Relaxed structures: I4/mmm Ba4Sb2O(101) on P-1 Mg2V2O7(010)

2 cells of Ba4Sb2O(101) on 2 of Mg2V2O7(010), with [11-1] along [100]; the film is strained by +1.7% and −0.1% in the plane and −0.3% along its normal. The learned potential PET-MAD placed the film on the substrate, for up to three pairs of terminations. DFT then relaxed up to 6 Å on each side of the interface, with the rest of the substrate held and the rest of the film rigid, and the same atoms of each slab alone.

The interface (40 Ba, 32 Mg, 122 O, 20 Sb and 32 V atoms), relaxed in r2SCAN+rVV10:
246
Lattice="-9.846 0 0 2.6923 -10.274 0 0 0 60.48" pbc="T T F"
O -8.425 -3.778 7.49
O -3.502 -3.778 7.49
O -6.326 -5.733 7.788
O -1.403 -5.733 7.788
O -5.042 -0.636 7.942
O -0.119 -0.636 7.942
O -3.879 -8.576 8.192
O 1.045 -8.576 8.192
Mg -4.941 -6.935 8.529
Mg -0.018 -6.935 8.529
V -7.502 -4.753 8.483
V -2.579 -4.753 8.483
Mg -8.554 -1.99 8.526
Mg -3.631 -1.99 8.526
V -3.321 -9.98 8.926
V 1.602 -9.98 8.926
O -3.612 -5.749 9.444
O 1.311 -5.749 9.444
O -6.832 -3.369 9.403
O -1.909 -3.369 9.403
O -7.355 -0.632 9.474
O -2.432 -0.632 9.474
O -5.625 -7.332 10.333
O -0.702 -7.332 10.333
O -4.478 -2.18 10.312
O 0.445 -2.18 10.312
O -7.221 -9.573 10.385
O -2.297 -9.573 10.385
V -5.852 -3.053 10.837
V -0.929 -3.053 10.837
V -6.469 -8.34 11.38
V -1.546 -8.34 11.38
Mg -4.225 -6.061 11.403
Mg 0.698 -6.061 11.403
O -5.424 -4.501 11.448
O -0.501 -4.501 11.448
Mg -8.262 -0.926 11.408
Mg -3.339 -0.926 11.408
O -6.824 -2.234 11.971
O -1.901 -2.234 11.971
O -7.85 -7.53 12.097
O -2.927 -7.53 12.097
O -5.388 -9.349 12.243
O -0.465 -9.349 12.243
O -7.969 -5.023 12.715
O -3.046 -5.023 12.715
O -5.47 -6.841 12.933
O -0.547 -6.841 12.933
O -9.124 -1.787 13.106
O -4.201 -1.787 13.106
Mg -4.145 -8.3 13.615
Mg 0.778 -8.3 13.615
V -6.902 -6.041 13.582
V -1.979 -6.041 13.582
Mg -7.658 -3.16 13.622
Mg -2.735 -3.16 13.622
O -2.94 -9.856 13.738
O 1.983 -9.856 13.738
V -5.134 -1.032 14.32
V -0.211 -1.032 14.32
O -6.208 -4.655 14.468
O -1.286 -4.655 14.468
O -7.688 -7.01 14.713
O -2.765 -7.01 14.713
O -6.488 -1.95 14.831
O -1.565 -1.95 14.831
O -8.725 -3.366 15.382
O -3.802 -3.366 15.382
O -4.833 -8.58 15.499
O 0.09 -8.58 15.499
O -9.005 -0.661 15.745
O -4.082 -0.661 15.745
V -5.157 -4.284 15.893
V -0.234 -4.284 15.893
O -4.658 -5.734 16.475
O 0.265 -5.734 16.475
V -5.62 -9.549 16.631
V -0.697 -9.549 16.631
Mg -3.454 -7.29 16.598
Mg 1.469 -7.29 16.598
Mg -7.556 -2.156 16.591
Mg -2.633 -2.156 16.591
O -6.09 -3.529 17.107
O -1.167 -3.529 17.107
O -7.051 -8.749 17.28
O -2.129 -8.749 17.28
O -7.231 -0.306 17.488
O -2.308 -0.306 17.488
O -7.199 -6.25 17.888
O -2.276 -6.25 17.888
O -4.686 -8.081 18.096
O 0.237 -8.081 18.096
O -8.339 -3.026 18.268
O -3.417 -3.026 18.268
V -6.118 -7.281 18.744
V -1.195 -7.281 18.744
Mg -3.361 -9.54 18.777
Mg 1.562 -9.54 18.777
Mg -6.873 -4.399 18.784
Mg -1.95 -4.399 18.784
O -4.848 -0.821 18.901
O 0.075 -0.821 18.901
V -4.349 -2.272 19.482
V 0.574 -2.272 19.482
O -5.424 -5.895 19.631
O -0.501 -5.895 19.631
O -6.904 -8.249 19.876
O -1.981 -8.249 19.876
O -5.704 -3.189 19.993
O -0.781 -3.189 19.993
O -7.941 -4.606 20.545
O -3.018 -4.606 20.545
O -4.049 -9.82 20.662
O 0.874 -9.82 20.662
O -8.221 -1.9 20.907
O -3.298 -1.9 20.907
V -4.373 -5.523 21.055
V 0.55 -5.523 21.055
O -3.874 -6.974 21.637
O 1.049 -6.974 21.637
Mg -7.592 -8.529 21.761
Mg -2.669 -8.529 21.761
Mg -6.772 -3.396 21.754
Mg -1.849 -3.396 21.754
V -7.528 -0.514 21.793
V -2.605 -0.514 21.793
O -5.306 -4.769 22.27
O -0.383 -4.769 22.27
O -6.248 -9.991 22.472
O -1.321 -9.937 22.464
O -6.449 -1.545 22.65
O -1.54 -1.538 22.684
O -1.527 -7.448 22.99
O -6.333 -7.499 23.186
O -3.886 -9.33 23.298
O 1.056 -9.305 23.257
O -2.693 -4.367 23.438
O -7.601 -4.254 23.428
V -0.43 -8.515 23.781
Mg -1.209 -5.675 23.91
Mg -6.176 -5.627 23.924
O -4.133 -2.135 23.948
Mg -5.243 -0.494 23.906
V -5.293 -8.57 24.035
Mg -0.349 -0.475 24.004
O -8.928 -2.008 24.101
V -3.698 -3.583 24.566
V -8.53 -3.494 24.628
O 0.253 -7.05 24.665
O -1.147 -9.395 25.031
O -6.12 -9.558 25.136
O -4.521 -7.393 25.145
O -0.103 -4.344 25.073
O -5.035 -4.473 25.174
O -7.197 -5.968 25.695
O -2.24 -6.018 25.923
O -5.699 -0.745 25.855
O -2.667 -3.204 25.982
O -0.942 -0.825 25.984
V 1.208 -6.792 26.113
O -7.491 -3.247 26.104
V -3.537 -6.947 26.549
Mg -1.691 -9.817 26.827
O 1.669 -8.262 26.782
Mg -1.118 -4.614 26.763
V -6.662 -1.791 26.782
V -1.973 -1.826 26.883
Mg -6.147 -4.823 26.967
Mg -6.791 -9.843 27.063
O 0.356 -5.922 27.315
O -2.97 -8.363 27.361
O -7.86 -0.889 27.55
O -4.489 -6.02 27.598
O -3.116 -0.85 27.631
O -0.999 -2.85 27.847
O -5.754 -2.551 27.95
O -7.015 -4.946 28.769
O -6.623 -9.455 29.007
Ba -8.59 -3.018 29.052
Ba -7.904 -7.336 29.23
Ba -4.178 -9.197 29.749
Ba -4.985 -4.269 30.08
Sb -0.811 -8.433 31.191
Sb -1.862 -3.37 31.206
Ba -0.448 -0.131 31.343
Ba 0.928 -5.273 31.795
Sb -7.167 -2.031 32.212
Sb -5.849 -7.133 32.322
Ba -2.62 -6.266 33.334
Ba -3.896 -1.043 33.259
Ba 1.055 -7.979 34.139
O 0.385 -5.406 34.139
Ba -0.291 -2.842 34.139
O -0.962 -0.269 34.139
Ba -5.211 -9.72 34.998
Ba -6.558 -4.583 34.998
Sb -1.973 -8.804 35.959
Sb -3.32 -3.667 35.959
Ba -0.321 -5.611 36.655
Ba -1.667 -0.474 36.655
Sb -7.168 -7.549 37.351
Sb -8.514 -2.412 37.351
Ba -3.929 -6.635 38.311
Ba -5.275 -1.498 38.311
Ba -0.35 -8.373 39.171
O -1.021 -5.8 39.172
Ba -1.696 -3.236 39.171
O -2.367 -0.663 39.172
Ba -6.617 -10.114 40.03
Ba -7.963 -4.977 40.03
Sb -3.379 -9.198 40.991
Sb -4.725 -4.061 40.991
Ba -1.726 -6.004 41.687
Ba -3.073 -0.867 41.687
Sb 1.273 -7.942 42.384
Sb -0.073 -2.805 42.384
Ba -5.335 -7.028 43.344
Ba -6.681 -1.891 43.344
Ba -1.756 -8.766 44.203
O -2.426 -6.193 44.204
Ba -3.102 -3.629 44.203
O -3.772 -1.056 44.204
Ba 0.477 -5.37 45.062
Ba -0.869 -0.233 45.062
Sb -4.784 -9.591 46.023
Sb -6.131 -4.454 46.023
Ba -3.132 -6.398 46.719
Ba -4.478 -1.261 46.719
Sb -0.133 -8.336 47.416
Sb -1.479 -3.199 47.416
Ba -6.627 -7.354 48.454
Ba -7.973 -2.216 48.454
Ba -3.2 -9.164 49.212
Ba -4.546 -4.027 49.212
O -4.121 -6.667 49.32
O -5.467 -1.53 49.32
Ba -0.776 -5.749 49.928
Ba -2.122 -0.612 49.928
Sb -6.123 -9.982 51.223
Sb -7.469 -4.845 51.223
Ba -4.234 -6.682 51.912
Ba -5.58 -1.545 51.912
Sb -1.373 -8.673 52.033
Sb -2.719 -3.536 52.033
Ba 1.607 -7.816 52.921
Ba 0.261 -2.679 52.921

The strained slab of I4/mmm Ba4Sb2O(101) alone (40 Ba, 10 O and 20 Sb atoms), relaxed in r2SCAN+rVV10:
70
Lattice="-9.846 0 0 2.6923 -10.274 0 0 0 38.4" pbc="T T F"
Ba -7.454 -7.665 7.313
Ba -8.796 -2.551 7.313
O -6.183 -9.817 7.559
O -7.526 -4.699 7.556
Ba -3.951 -9.376 8.55
Ba -5.293 -4.242 8.554
Sb -0.557 -8.421 9.187
Sb -1.901 -3.287 9.185
Ba 0.912 -5.298 9.726
Ba -0.433 -0.158 9.714
Sb -5.778 -7.121 10.499
Sb -7.123 -1.986 10.493
Ba -2.46 -6.189 11.479
Ba -3.803 -1.049 11.476
Ba 1.066 -7.976 12.312
O 0.395 -5.403 12.312
Ba -0.28 -2.839 12.312
O -0.951 -0.266 12.312
Ba -5.201 -9.717 13.17
Ba -6.547 -4.58 13.17
Sb -1.963 -8.801 14.131
Sb -3.309 -3.664 14.131
Ba -0.31 -5.608 14.828
Ba -1.656 -0.471 14.828
Sb -7.157 -7.546 15.524
Sb -8.503 -2.409 15.524
Ba -3.918 -6.632 16.484
Ba -5.265 -1.495 16.484
Ba -0.339 -8.37 17.344
O -1.01 -5.797 17.344
Ba -1.685 -3.233 17.344
O -2.356 -0.66 17.344
Ba -6.606 -10.111 18.202
Ba -7.952 -4.974 18.202
Sb -3.368 -9.195 19.163
Sb -4.714 -4.058 19.163
Ba -1.716 -6.001 19.86
Ba -3.062 -0.864 19.86
Sb 1.283 -7.939 20.556
Sb -0.063 -2.802 20.556
Ba -5.324 -7.025 21.516
Ba -6.67 -1.888 21.516
Ba -1.745 -8.764 22.376
O -2.416 -6.191 22.376
Ba -3.091 -3.627 22.376
O -3.762 -1.054 22.376
Ba 0.488 -5.367 23.234
Ba -0.858 -0.23 23.234
Sb -4.774 -9.588 24.196
Sb -6.12 -4.452 24.196
Ba -3.121 -6.395 24.892
Ba -4.467 -1.258 24.892
Sb -0.122 -8.333 25.588
Sb -1.468 -3.196 25.588
Ba -6.616 -7.351 26.626
Ba -7.962 -2.214 26.626
Ba -3.189 -9.161 27.384
Ba -4.535 -4.024 27.384
O -4.11 -6.664 27.492
O -5.456 -1.527 27.492
Ba -0.765 -5.746 28.101
Ba -2.111 -0.609 28.101
Sb -6.112 -9.979 29.396
Sb -7.459 -4.842 29.396
Ba -4.223 -6.679 30.084
Ba -5.57 -1.542 30.084
Sb -1.362 -8.67 30.206
Sb -2.708 -3.533 30.206
Ba 1.618 -7.813 31.093
Ba 0.272 -2.676 31.093

The interface (40 Ba, 32 Mg, 122 O, 20 Sb and 32 V atoms), relaxed in r2SCAN+rVV10:
246
Lattice="-9.846 0 0 2.6923 -10.274 0 0 0 60.48" pbc="T T F"
O -8.425 -3.778 7.399
O -3.502 -3.778 7.399
O -6.326 -5.733 7.697
O -1.403 -5.733 7.697
O -5.042 -0.636 7.851
O -0.119 -0.636 7.851
O -3.879 -8.576 8.101
O 1.045 -8.576 8.101
Mg -4.941 -6.935 8.438
Mg -0.018 -6.935 8.438
V -7.502 -4.753 8.392
V -2.579 -4.753 8.392
Mg -8.554 -1.99 8.435
Mg -3.631 -1.99 8.435
V -3.321 -9.98 8.834
V 1.602 -9.98 8.834
O -6.832 -3.369 9.312
O -1.909 -3.369 9.312
O -3.612 -5.749 9.353
O 1.311 -5.749 9.353
O -7.355 -0.632 9.383
O -2.432 -0.632 9.383
O -5.625 -7.332 10.242
O -0.702 -7.332 10.242
O -4.478 -2.18 10.221
O 0.445 -2.18 10.221
O -7.221 -9.573 10.294
O -2.297 -9.573 10.294
V -5.852 -3.053 10.745
V -0.929 -3.053 10.745
V -6.469 -8.34 11.288
V -1.546 -8.34 11.288
Mg -4.225 -6.061 11.312
Mg 0.698 -6.061 11.312
Mg -8.262 -0.926 11.317
Mg -3.339 -0.926 11.317
O -5.424 -4.501 11.357
O -0.501 -4.501 11.357
O -6.824 -2.234 11.88
O -1.901 -2.234 11.88
O -7.85 -7.53 12.006
O -2.927 -7.53 12.006
O -5.388 -9.349 12.152
O -0.465 -9.349 12.152
O -7.969 -5.023 12.624
O -3.046 -5.023 12.624
O -5.47 -6.841 12.842
O -0.547 -6.841 12.842
O -9.124 -1.787 13.015
O -4.201 -1.787 13.015
Mg -4.145 -8.3 13.523
Mg 0.778 -8.3 13.523
V -6.902 -6.041 13.491
V -1.979 -6.041 13.491
Mg -7.658 -3.16 13.53
Mg -2.735 -3.16 13.53
O -2.94 -9.856 13.647
O 1.983 -9.856 13.647
V -5.134 -1.032 14.229
V -0.211 -1.032 14.229
O -6.208 -4.655 14.377
O -1.286 -4.655 14.377
O -7.688 -7.01 14.622
O -2.765 -7.01 14.622
O -6.488 -1.95 14.74
O -1.565 -1.95 14.74
O -8.725 -3.366 15.291
O -3.802 -3.366 15.291
O -4.833 -8.58 15.408
O 0.09 -8.58 15.408
O -9.005 -0.661 15.654
O -4.082 -0.661 15.654
V -5.157 -4.284 15.802
V -0.234 -4.284 15.802
O -4.658 -5.734 16.384
O 0.265 -5.734 16.384
V -5.62 -9.549 16.54
V -0.697 -9.549 16.54
Mg -3.454 -7.29 16.507
Mg 1.469 -7.29 16.507
Mg -7.556 -2.156 16.5
Mg -2.633 -2.156 16.5
O -6.09 -3.529 17.016
O -1.167 -3.529 17.016
O -7.051 -8.749 17.188
O -2.129 -8.749 17.188
O -7.231 -0.306 17.396
O -2.308 -0.306 17.396
O -7.199 -6.25 17.797
O -2.276 -6.25 17.797
O -4.686 -8.081 18.005
O 0.237 -8.081 18.005
O -8.339 -3.026 18.177
O -3.417 -3.026 18.177
Mg -3.361 -9.54 18.686
Mg 1.562 -9.54 18.686
V -6.118 -7.281 18.653
V -1.195 -7.281 18.653
Mg -6.873 -4.399 18.693
Mg -1.95 -4.399 18.693
O -4.848 -0.821 18.809
O 0.075 -0.821 18.809
V -4.349 -2.272 19.391
V 0.574 -2.272 19.391
O -5.424 -5.895 19.539
O -0.501 -5.895 19.539
O -6.904 -8.249 19.785
O -1.981 -8.249 19.785
O -5.704 -3.189 19.902
O -0.781 -3.189 19.902
O -7.941 -4.606 20.453
O -3.018 -4.606 20.453
O -4.049 -9.82 20.571
O 0.874 -9.82 20.571
O -8.221 -1.9 20.816
O -3.298 -1.9 20.816
V -4.373 -5.523 20.964
V 0.55 -5.523 20.964
O -3.874 -6.974 21.546
O 1.049 -6.974 21.546
Mg -7.592 -8.529 21.67
Mg -2.669 -8.529 21.67
Mg -6.772 -3.396 21.663
Mg -1.849 -3.396 21.663
V -7.528 -0.514 21.702
V -2.605 -0.514 21.702
O -5.306 -4.769 22.178
O -0.383 -4.769 22.178
O -6.264 -9.983 22.386
O -1.341 -9.991 22.353
O -6.457 -1.567 22.511
O -1.531 -1.543 22.589
O -6.377 -7.466 22.97
O -1.498 -7.512 23.006
O -3.911 -9.366 23.154
O 1.004 -9.326 23.193
O -2.678 -4.411 23.252
O -7.508 -4.2 23.419
V -0.484 -8.627 23.827
V -5.315 -8.522 23.811
Mg -6.166 -5.652 23.846
O -4.193 -2.203 23.778
Mg -1.099 -5.656 23.865
Mg -5.366 -0.597 23.857
Mg -0.306 -0.495 23.882
O -8.866 -1.974 24.198
V -3.666 -3.625 24.378
V -8.359 -3.451 24.699
O 0.207 -7.258 24.818
O -4.491 -7.242 24.762
O -1.293 -9.639 24.922
O -6.146 -9.365 25.003
O -4.939 -4.547 25.078
O 0.078 -4.397 25.066
O -7.191 -6.078 25.701
O -2.165 -5.81 25.688
O -2.505 -3.133 25.656
O -6.207 -0.918 25.677
O -0.968 -0.617 25.829
O -7.315 -3.287 26.138
V -3.468 -6.813 26.154
V 1.194 -6.83 26.226
V -1.986 -1.725 26.575
Mg -2.171 -10.095 26.679
Mg -0.987 -4.503 26.724
Mg -6.047 -4.85 26.787
Mg -6.789 -9.607 26.878
O -2.787 -8.206 26.889
O 1.609 -8.211 27.068
V -6.963 -1.611 27.101
O -3.29 -0.922 27.256
O -4.332 -6.026 27.352
O 0.289 -5.923 27.367
O -8.478 -0.99 27.426
O -1.253 -2.69 27.796
O -5.857 -0.859 28.199
Ba -3.915 -2.455 29.279
Ba -2.881 -7.784 29.393
Sb -6.996 -3.817 29.371
Sb -5.953 -8.762 29.665
Ba 1.038 -6.941 29.709
Ba 0.043 -1.727 29.859
Sb -1.931 -4.874 31.022
Sb -0.608 -9.951 31.148
Ba -5.391 -5.888 31.897
Ba -6.66 -0.75 31.908
O -9.112 -1.488 32.514
Ba 2.394 -9.223 32.638
O -7.863 -6.57 32.571
Ba 1.076 -4.131 32.561
Ba -1.161 -7.421 33.594
Ba -2.518 -2.326 33.57
Sb -4.381 -8.409 34.477
Sb -5.727 -3.272 34.477
Ba -7.379 -6.465 35.174
Ba -8.726 -1.328 35.174
Sb 0.814 -9.664 35.87
Sb -0.533 -4.527 35.87
Ba -3.771 -5.441 36.83
Ba -5.117 -0.304 36.83
Ba -6.004 -8.84 37.69
O -6.679 -6.276 37.69
Ba -7.35 -3.703 37.69
O -8.026 -1.139 37.69
Ba 0.263 -7.099 38.548
Ba -1.083 -1.962 38.548
Sb -2.975 -8.015 39.51
Sb -4.322 -2.878 39.51
Ba -5.974 -6.072 40.206
Ba -7.32 -0.935 40.206
Sb 2.219 -9.271 40.902
Sb 0.873 -4.134 40.902
Ba -1.02 -10.185 41.862
Ba -2.366 -5.048 41.862
Ba -4.599 -8.447 42.722
O -5.274 -5.883 42.722
Ba -5.945 -3.31 42.722
O -6.62 -0.746 42.722
Ba 1.668 -6.706 43.581
Ba 0.322 -1.569 43.581
Sb -1.57 -7.622 44.542
Sb -2.916 -2.485 44.542
Ba -4.569 -5.678 45.238
Ba -5.915 -0.541 45.238
Sb -6.221 -8.877 45.934
Sb -7.568 -3.74 45.934
Ba 0.386 -9.791 46.894
Ba -0.96 -4.654 46.894
Ba -3.193 -8.053 47.754
O -3.869 -5.489 47.754
Ba -4.539 -2.916 47.754
O -5.215 -0.352 47.754
Ba -6.733 -6.264 48.583
Ba -8.079 -1.127 48.583
Sb -0.186 -7.192 49.58
Sb -1.532 -2.055 49.58
Ba -3.354 -5.373 50.344
Ba -4.7 -0.236 50.344
Sb -4.816 -8.5 50.872
Sb -6.162 -3.363 50.872
Ba 1.62 -9.452 51.546
Ba 0.274 -4.315 51.546
O -0.616 -9.899 52.492
O -1.962 -4.762 52.492
Ba -1.898 -7.783 52.751
Ba -3.244 -2.646 52.751

The strained slab of I4/mmm Ba4Sb2O(101) alone (40 Ba, 10 O and 20 Sb atoms), relaxed in r2SCAN+rVV10:
70
Lattice="-9.846 0 0 2.6923 -10.274 0 0 0 38.4" pbc="T T F"
Ba -2.716 -8.263 7.304
Ba -4.063 -3.126 7.304
Sb -5.698 -9.14 8.177
Sb -7.044 -4.003 8.178
Ba 1.261 -7.157 8.329
Ba -0.086 -2.021 8.33
Sb -1.962 -5.306 8.999
Sb -3.308 -0.169 8.998
Ba -5.136 -6.214 10.29
Ba -6.482 -1.077 10.289
O 1.39 -7.131 10.923
O 0.043 -1.994 10.923
Ba 2.301 -9.632 11.007
Ba 0.954 -4.496 11.007
Ba -1.108 -7.814 11.771
Ba -2.454 -2.676 11.771
Sb -4.477 -8.802 12.821
Sb -5.823 -3.665 12.821
Ba -7.476 -6.859 13.517
Ba -8.822 -1.722 13.517
Sb 0.717 -10.057 14.214
Sb -0.629 -4.92 14.214
Ba -3.868 -5.835 15.174
Ba -5.214 -0.698 15.174
Ba -6.1 -9.233 16.033
O -6.776 -6.669 16.034
Ba -7.447 -4.096 16.033
O -8.122 -1.532 16.034
Ba 0.167 -7.492 16.892
Ba -1.18 -2.355 16.892
Sb -3.072 -8.408 17.853
Sb -4.418 -3.271 17.853
Ba -6.07 -6.465 18.549
Ba -7.416 -1.328 18.549
Sb 2.123 -9.664 19.246
Sb 0.777 -4.527 19.246
Ba -2.462 -5.441 20.206
Ba -3.808 -0.304 20.206
Ba -4.695 -8.84 21.065
O -5.37 -6.276 21.066
Ba -6.041 -3.703 21.065
O -6.716 -1.139 21.066
Ba 1.572 -7.099 21.924
Ba 0.226 -1.962 21.924
Sb -1.666 -8.015 22.885
Sb -3.012 -2.878 22.885
Ba -4.665 -6.072 23.581
Ba -6.011 -0.935 23.581
Sb -6.318 -9.27 24.278
Sb -7.664 -4.133 24.278
Ba 0.29 -10.184 25.238
Ba -1.057 -5.048 25.238
Ba -3.289 -8.446 26.098
O -3.965 -5.882 26.098
Ba -4.635 -3.309 26.098
O -5.311 -0.745 26.098
Ba -6.83 -6.657 26.926
Ba -8.176 -1.52 26.926
Sb -0.283 -7.586 27.924
Sb -1.629 -2.449 27.924
Ba -3.451 -5.766 28.687
Ba -4.797 -0.629 28.687
Sb -4.912 -8.893 29.216
Sb -6.259 -3.756 29.216
Ba 1.524 -9.845 29.89
Ba 0.178 -4.708 29.89
O -2.059 -5.155 30.836
O -3.405 -0.018 30.836
Ba -1.994 -8.176 31.095
Ba -3.34 -3.039 31.095
